Relaxed crystal structures

Ag2HgSiTe3S (Cm), relaxed in r2SCAN+rVV10:
{"group": "Cm", "cell": {"a": 8.88, "b": 8.642, "c": 7.349, "beta": 126.09}, "sites": [["Ag", "4b", 0, 0.2161, 0], ["Hg", "2a", 0.6, 0, 0.5068], ["Si", "2a", 0.0375, 0, 0.454], ["Te", "2a", 0.6812, 0, 0.1942], ["Te", "4b", 0.1255, 0.225, 0.7224], ["S", "2a", 0.156, 0, 0.2777]]}

Cu2HgSiSe3S (Cm), relaxed in r2SCAN+rVV10:
{"group": "Cm", "cell": {"a": 7.987, "b": 8.021, "c": 6.632, "beta": 126.53}, "sites": [["Cu", "4b", 0, 0.2351, 0], ["Hg", "2a", 0.5002, 0, 0.4865], ["Si", "2a", 0.0009, 0, 0.4776], ["Se", "2a", 0.6427, 0, 0.2106], ["Se", "4b", 0.1292, 0.2209, 0.7516], ["S", "2a", 0.0916, 0, 0.2305]]}
